Relaxed structures from a DFT study of CH3CH(CH3)CH3 adsorbed on Al/Ni-terminated NiAl(110)

They can include metastable forms and reference structures, such as a clean host or a free molecule. Learned potentials proposed many of the starting structures, and made any amorphous part.

A slab (Al32C4H10Ni32), relaxed in rev-vdW-DF2 with the first 32 atoms held:
78
Lattice="9.9787 0 0 -3.3262 9.408 0 0 0 25" pbc="T T F"
Ni 0 0 6
Al 2.495 0 6
Ni 4.989 0 6
Al 7.484 0 6
Al -0.832 2.352 6
Ni 1.663 2.352 6
Al 4.158 2.352 6
Ni 6.652 2.352 6
Ni -1.663 4.704 6
Al 0.832 4.704 6
Ni 3.326 4.704 6
Al 5.821 4.704 6
Al -2.495 7.056 6
Ni 0 7.056 6
Al 2.495 7.056 6
Ni 4.989 7.056 6
Al 0.832 1.176 8.037
Ni 3.326 1.176 8.037
Al 5.821 1.176 8.037
Ni 8.316 1.176 8.037
Ni 0 3.528 8.037
Al 2.495 3.528 8.037
Ni 4.989 3.528 8.037
Al 7.484 3.528 8.037
Al -0.832 5.88 8.037
Ni 1.663 5.88 8.037
Al 4.158 5.88 8.037
Ni 6.653 5.88 8.037
Ni -1.663 8.232 8.037
Al 0.832 8.232 8.037
Ni 3.326 8.232 8.037
Al 5.821 8.232 8.037
Ni 0 0.001 10.03
Ni 1.663 2.35 10.026
Ni 6.652 2.352 10.03
Ni -1.661 4.707 10.026
Ni 3.327 4.704 10.031
Ni 0.001 7.056 10.03
Ni 4.991 7.058 10.026
Ni 1.662 9.406 10.026
Al 2.494 -0.001 10.059
Al 7.484 0 10.059
Al -0.831 2.352 10.059
Al 4.16 2.354 10.064
Al 0.832 4.704 10.059
Al 5.82 4.702 10.064
Al -2.494 7.057 10.058
Al 2.495 7.055 10.059
Ni 3.325 1.172 11.981
Ni 8.315 1.177 11.985
Ni 0.002 3.528 11.983
Ni 4.993 3.526 12.004
Ni 1.665 5.879 11.984
Ni 6.656 5.884 11.98
Ni -1.663 8.232 11.985
Ni 3.327 8.231 11.982
Al 5.822 1.166 12.149
Al 7.495 3.531 12.147
Al 4.159 5.887 12.149
Al 0.832 1.176 12.164
Al 2.489 3.525 12.152
Al -0.829 5.88 12.163
Al 0.833 8.231 12.163
Al 5.821 8.232 12.163
H 5.069 3.505 14.295
C 5.082 3.49 15.415
H 4.503 1.386 15.465
H 6.266 1.654 15.46
H 2.903 3.38 15.515
H 7.198 4.029 15.492
H 3.547 5.042 15.532
H 6.093 5.425 15.489
C 5.306 2.041 15.84
C 3.727 4.013 15.884
C 6.226 4.396 15.862
H 5.325 1.955 16.939
H 3.672 4.022 16.985
H 6.283 4.439 16.962

A slab (Al32C4H10Ni32), relaxed in rev-vdW-DF2 with the first 32 atoms held:
78
Lattice="9.9787 0 0 -3.3262 9.408 0 0 0 25" pbc="T T F"
Ni 0 0 6
Al 2.495 0 6
Ni 4.989 0 6
Al 7.484 0 6
Al -0.832 2.352 6
Ni 1.663 2.352 6
Al 4.158 2.352 6
Ni 6.652 2.352 6
Ni -1.663 4.704 6
Al 0.832 4.704 6
Ni 3.326 4.704 6
Al 5.821 4.704 6
Al -2.495 7.056 6
Ni 0 7.056 6
Al 2.495 7.056 6
Ni 4.989 7.056 6
Al 0.832 1.176 8.037
Ni 3.326 1.176 8.037
Al 5.821 1.176 8.037
Ni 8.316 1.176 8.037
Ni 0 3.528 8.037
Al 2.495 3.528 8.037
Ni 4.989 3.528 8.037
Al 7.484 3.528 8.037
Al -0.832 5.88 8.037
Ni 1.663 5.88 8.037
Al 4.158 5.88 8.037
Ni 6.653 5.88 8.037
Ni -1.663 8.232 8.037
Al 0.832 8.232 8.037
Ni 3.326 8.232 8.037
Al 5.821 8.232 8.037
Ni -0.001 0 10.03
Ni 1.661 2.35 10.026
Ni 6.652 2.353 10.03
Ni -1.662 4.706 10.026
Ni 3.326 4.704 10.03
Ni 0 7.056 10.03
Ni 4.991 7.059 10.025
Ni 1.662 9.407 10.026
Al 7.484 0.001 10.058
Al -0.832 2.352 10.059
Al 4.159 2.354 10.064
Al 0.831 4.704 10.059
Al 5.819 4.702 10.064
Al -2.494 7.057 10.058
Al 2.494 7.056 10.059
Al -0.832 9.407 10.058
Ni 3.323 1.173 11.98
Ni 8.313 1.177 11.984
Ni -0.002 3.528 11.983
Ni 4.986 3.531 12.004
Ni 1.663 5.88 11.985
Ni 6.654 5.885 11.98
Ni -1.664 8.232 11.985
Ni 3.326 8.234 11.982
Al 5.819 1.169 12.15
Al 2.483 3.526 12.146
Al 4.156 5.892 12.147
Al 0.829 1.177 12.163
Al 7.49 3.532 12.151
Al -0.832 5.88 12.164
Al 0.832 8.232 12.163
Al 5.82 8.234 12.163
H 4.921 3.587 14.278
C 4.905 3.611 15.398
H 3.787 5.488 15.427
H 5.558 5.694 15.431
H 3.826 1.715 15.483
H 6.384 2.007 15.529
H 2.772 3.149 15.472
H 7.086 3.644 15.501
C 3.729 2.75 15.848
C 4.733 5.071 15.811
C 6.24 3.044 15.874
H 3.666 2.718 16.949
H 4.715 5.167 16.91
H 6.293 3.041 16.975

A slab (Al32C4H10Ni32), relaxed in rev-vdW-DF2 with the first 32 atoms held:
78
Lattice="9.9787 0 0 -3.3262 9.408 0 0 0 25" pbc="T T F"
Ni 0 0 6
Al 2.495 0 6
Ni 4.989 0 6
Al 7.484 0 6
Al -0.832 2.352 6
Ni 1.663 2.352 6
Al 4.158 2.352 6
Ni 6.652 2.352 6
Ni -1.663 4.704 6
Al 0.832 4.704 6
Ni 3.326 4.704 6
Al 5.821 4.704 6
Al -2.495 7.056 6
Ni 0 7.056 6
Al 2.495 7.056 6
Ni 4.989 7.056 6
Al 0.832 1.176 8.037
Ni 3.326 1.176 8.037
Al 5.821 1.176 8.037
Ni 8.316 1.176 8.037
Ni 0 3.528 8.037
Al 2.495 3.528 8.037
Ni 4.989 3.528 8.037
Al 7.484 3.528 8.037
Al -0.832 5.88 8.037
Ni 1.663 5.88 8.037
Al 4.158 5.88 8.037
Ni 6.653 5.88 8.037
Ni -1.663 8.232 8.037
Al 0.832 8.232 8.037
Ni 3.326 8.232 8.037
Al 5.821 8.232 8.037
Ni -0.001 0 10.029
Ni 1.661 2.349 10.025
Ni 6.652 2.352 10.031
Ni -1.662 4.706 10.026
Ni 3.327 4.704 10.03
Ni 0.001 7.056 10.031
Ni 4.991 7.058 10.026
Ni 1.662 9.406 10.025
Al 7.484 0.001 10.059
Al -0.832 2.352 10.059
Al 4.159 2.354 10.064
Al 0.831 4.704 10.059
Al 5.819 4.702 10.064
Al -2.494 7.057 10.059
Al 2.495 7.056 10.059
Al -0.832 9.407 10.058
Ni 3.322 1.172 11.98
Ni 8.314 1.177 11.984
Ni -0.002 3.528 11.982
Ni 4.986 3.53 12.004
Ni 1.664 5.88 11.985
Ni 6.655 5.884 11.981
Ni -1.663 8.232 11.985
Ni 3.326 8.233 11.982
Al 5.819 1.169 12.15
Al 2.484 3.526 12.146
Al 4.157 5.891 12.148
Al 0.83 1.176 12.163
Al 7.49 3.531 12.151
Al -0.831 5.88 12.163
Al 0.832 8.232 12.164
Al 5.82 8.234 12.163
H 4.907 3.553 14.278
H 3.331 2.006 15.413
C 4.873 3.551 15.399
H 2.692 3.67 15.423
H 5.861 1.605 15.5
H 6.981 2.991 15.537
H 6.05 5.388 15.497
H 4.289 5.654 15.475
C 3.499 3.023 15.804
C 5.995 2.633 15.877
C 5.085 4.992 15.854
H 3.404 2.984 16.901
H 6.017 2.585 16.978
H 5.077 5.06 16.955

A slab (Al32C4H10Ni32), relaxed in rev-vdW-DF2 with the first 32 atoms held:
78
Lattice="9.9787 0 0 -3.3262 9.408 0 0 0 25" pbc="T T F"
Ni 0 0 6
Al 2.495 0 6
Ni 4.989 0 6
Al 7.484 0 6
Al -0.832 2.352 6
Ni 1.663 2.352 6
Al 4.158 2.352 6
Ni 6.652 2.352 6
Ni -1.663 4.704 6
Al 0.832 4.704 6
Ni 3.326 4.704 6
Al 5.821 4.704 6
Al -2.495 7.056 6
Ni 0 7.056 6
Al 2.495 7.056 6
Ni 4.989 7.056 6
Al 0.832 1.176 8.037
Ni 3.326 1.176 8.037
Al 5.821 1.176 8.037
Ni 8.316 1.176 8.037
Ni 0 3.528 8.037
Al 2.495 3.528 8.037
Ni 4.989 3.528 8.037
Al 7.484 3.528 8.037
Al -0.832 5.88 8.037
Ni 1.663 5.88 8.037
Al 4.158 5.88 8.037
Ni 6.653 5.88 8.037
Ni -1.663 8.232 8.037
Al 0.832 8.232 8.037
Ni 3.326 8.232 8.037
Al 5.821 8.232 8.037
Ni 0 0 10.03
Ni 1.663 2.35 10.026
Ni 6.653 2.352 10.031
Ni -1.661 4.706 10.025
Ni 3.327 4.703 10.03
Ni 0.001 7.055 10.03
Ni 4.992 7.058 10.026
Ni 1.662 9.406 10.026
Al 7.484 0 10.058
Al -0.831 2.352 10.059
Al 4.16 2.354 10.064
Al 0.832 4.704 10.059
Al 5.82 4.702 10.064
Al -2.493 7.057 10.058
Al 2.495 7.056 10.059
Al -0.832 9.407 10.059
Ni 3.324 1.172 11.981
Ni 8.315 1.177 11.984
Ni 0 3.528 11.983
Ni 4.989 3.529 12.004
Ni 1.665 5.879 11.985
Ni 6.655 5.884 11.98
Ni -1.663 8.232 11.985
Ni 3.327 8.233 11.982
Al 5.821 1.168 12.15
Al 2.486 3.525 12.149
Al 7.492 3.531 12.15
Al 4.158 5.89 12.148
Al 0.831 1.176 12.163
Al -0.831 5.879 12.163
Al 0.833 8.231 12.163
Al 5.821 8.233 12.163
H 4.973 3.58 14.288
C 4.978 3.607 15.408
H 5.638 5.688 15.425
H 3.896 1.713 15.518
H 6.454 1.998 15.517
H 2.845 3.15 15.52
H 7.161 3.634 15.473
H 3.866 5.488 15.455
C 4.818 5.068 15.822
C 3.807 2.75 15.881
C 6.32 3.037 15.862
H 4.822 5.166 16.92
H 3.764 2.721 16.983
H 6.392 3.036 16.962

A slab (Al32C4H10Ni32), relaxed in rev-vdW-DF2 with the first 32 atoms held:
78
Lattice="9.9787 0 0 -3.3262 9.408 0 0 0 25" pbc="T T F"
Ni 0 0 6
Al 2.495 0 6
Ni 4.989 0 6
Al 7.484 0 6
Al -0.832 2.352 6
Ni 1.663 2.352 6
Al 4.158 2.352 6
Ni 6.652 2.352 6
Ni -1.663 4.704 6
Al 0.832 4.704 6
Ni 3.326 4.704 6
Al 5.821 4.704 6
Al -2.495 7.056 6
Ni 0 7.056 6
Al 2.495 7.056 6
Ni 4.989 7.056 6
Al 0.832 1.176 8.037
Ni 3.326 1.176 8.037
Al 5.821 1.176 8.037
Ni 8.316 1.176 8.037
Ni 0 3.528 8.037
Al 2.495 3.528 8.037
Ni 4.989 3.528 8.037
Al 7.484 3.528 8.037
Al -0.832 5.88 8.037
Ni 1.663 5.88 8.037
Al 4.158 5.88 8.037
Ni 6.653 5.88 8.037
Ni -1.663 8.232 8.037
Al 0.832 8.232 8.037
Ni 3.326 8.232 8.037
Al 5.821 8.232 8.037
Ni 0.002 0.002 10.026
Ni 4.99 0 10.03
Ni 6.651 2.35 10.026
Ni 1.663 2.352 10.03
Ni -1.663 4.704 10.031
Ni 3.325 4.702 10.026
Ni 0.001 7.058 10.026
Ni 4.99 7.056 10.03
Al 2.496 0.001 10.059
Al 7.484 0 10.059
Al -0.832 2.352 10.059
Al 4.157 2.35 10.058
Al 0.831 4.704 10.058
Al 5.823 4.706 10.064
Al 2.495 7.056 10.059
Al 7.483 7.054 10.064
Ni 3.326 1.176 11.985
Ni 8.316 1.176 11.983
Ni -0.001 3.529 11.984
Ni 4.986 3.524 11.98
Ni 1.662 5.879 11.982
Ni 6.651 5.88 12.004
Ni -1.66 8.236 11.981
Ni 3.327 8.231 11.985
Al -0.824 5.883 12.15
Al 4.148 5.877 12.148
Al 5.821 8.241 12.149
Al 0.831 1.177 12.163
Al 5.822 1.176 12.163
Al 2.494 3.528 12.163
Al 7.483 3.52 12.15
Al 0.832 8.231 12.163
H 6.598 5.882 14.294
H 4.77 4.645 15.44
C 6.579 5.867 15.414
H 7.169 3.765 15.474
H -1.44 4.905 15.512
H 4.461 6.401 15.469
H -1.888 7.439 15.518
H 6.416 8.042 15.531
C 5.134 5.608 15.834
C 7.506 4.74 15.862
C 7.073 7.231 15.887
H 5.046 5.577 16.933
H 7.532 4.67 16.962
H 7.094 7.279 16.988
